Relaxed crystal structures

VNiSn (F-43m), relaxed in r2SCAN:
{"group": "F-43m", "cell": {"a": 5.873}, "sites": [["V", "4a", 0, 0, 0], ["Ni", "4c", 0.25, 0.25, 0.25], ["Sn", "4b", 0.5, 0.5, 0.5]]}

VMn2 (I4/mmm), relaxed in PBE:
{"group": "I4/mmm", "cell": {"a": 2.845, "c": 8.533}, "sites": [["V", "2a", 0, 0, 0], ["Mn", "4e", 0, 0, 0.3356]]}

V3Ru2Rh4Ga3 (P-3m1), relaxed in r2SCAN:
{"group": "P-3m1", "cell": {"a": 4.25, "c": 10.388}, "sites": [["V", "1a", 0, 0, 0], ["V", "2d", "1/3", "2/3", 0.3291], ["Ga", "1b", 0, 0, 0.5], ["Ga", "2d", "1/3", "2/3", 0.8337], ["Ru", "2c", 0, 0, 0.2526], ["Rh", "2d", "1/3", "2/3", 0.085], ["Rh", "2d", "1/3", "2/3", 0.5819]]}

V4Rh7Ga4 (P-43m), relaxed in r2SCAN:
{"group": "P-43m", "cell": {"a": 5.978}, "sites": [["V", "4e", 0.2371, 0.2371, 0.2371], ["Ga", "4e", 0.7536, 0.7536, 0.7536], ["Rh", "1b", 0.5, 0.5, 0.5], ["Rh", "3c", 0, 0.5, 0.5], ["Rh", "3d", 0.5, 0, 0]]}

V3Ru2Ir4Ga3 (Imm2), relaxed in r2SCAN:
{"group": "Imm2", "cell": {"a": 4.271, "b": 12.817, "c": 6.027}, "sites": [["V", "2a", 0, 0, 0], ["V", "4d", 0, 0.3311, 0.0107], ["Ga", "2a", 0, 0, 0.5095], ["Ga", "4d", 0, 0.3344, 0.5052], ["Ru", "4d", 0, 0.1687, 0.7548], ["Ir", "2b", 0, 0.5, 0.7605], ["Ir", "2b", 0, 0.5, 0.2524], ["Ir", "4d", 0, 0.1663, 0.2584]]}

RuVTe (F-43m), relaxed in r2SCAN:
{"group": "F-43m", "cell": {"a": 6.047}, "sites": [["V", "4a", 0, 0, 0], ["Ru", "4c", 0.25, 0.25, 0.25], ["Te", "4b", 0.5, 0.5, 0.5]]}

V2Tc3Mn (P-3m1), relaxed in r2SCAN:
{"group": "P-3m1", "cell": {"a": 4.259, "c": 5.21}, "sites": [["Mn", "1a", 0, 0, 0], ["V", "2d", "1/3", "2/3", 0.3285], ["Tc", "1b", 0, 0, 0.5], ["Tc", "2d", "1/3", "2/3", 0.825]]}

V2Re3Mn (P-3m1), relaxed in r2SCAN:
{"group": "P-3m1", "cell": {"a": 4.266, "c": 5.222}, "sites": [["Mn", "1a", 0, 0, 0], ["V", "2d", "1/3", "2/3", 0.3297], ["Re", "1b", 0, 0, 0.5], ["Re", "2d", "1/3", "2/3", 0.8292]]}

RuVSe (F-43m), relaxed in r2SCAN:
{"group": "F-43m", "cell": {"a": 5.816}, "sites": [["V", "4a", 0, 0, 0], ["Ru", "4c", 0.25, 0.25, 0.25], ["Se", "4b", 0.5, 0.5, 0.5]]}

RuVSe (F-43m), relaxed in PBE:
{"group": "F-43m", "cell": {"a": 5.849}, "sites": [["V", "4a", 0, 0, 0], ["Ru", "4c", 0.25, 0.25, 0.25], ["Se", "4b", 0.5, 0.5, 0.5]]}
